Relaxed crystal structures

GeSe (Cmcm), relaxed in r2SCAN+D4:
{"group": "Cmcm", "cell": {"a": 3.614, "b": 14.079, "c": 4.174}, "sites": [["Ge", "4c", 0, 0.048, 0.25], ["Se", "4c", 0, 0.6578, 0.25]]}

GeTe (Cmcm), relaxed in r2SCAN+D4:
{"group": "Cmcm", "cell": {"a": 3.935, "b": 14.879, "c": 4.262}, "sites": [["Ge", "4c", 0, 0.0449, 0.25], ["Te", "4c", 0, 0.6595, 0.25]]}
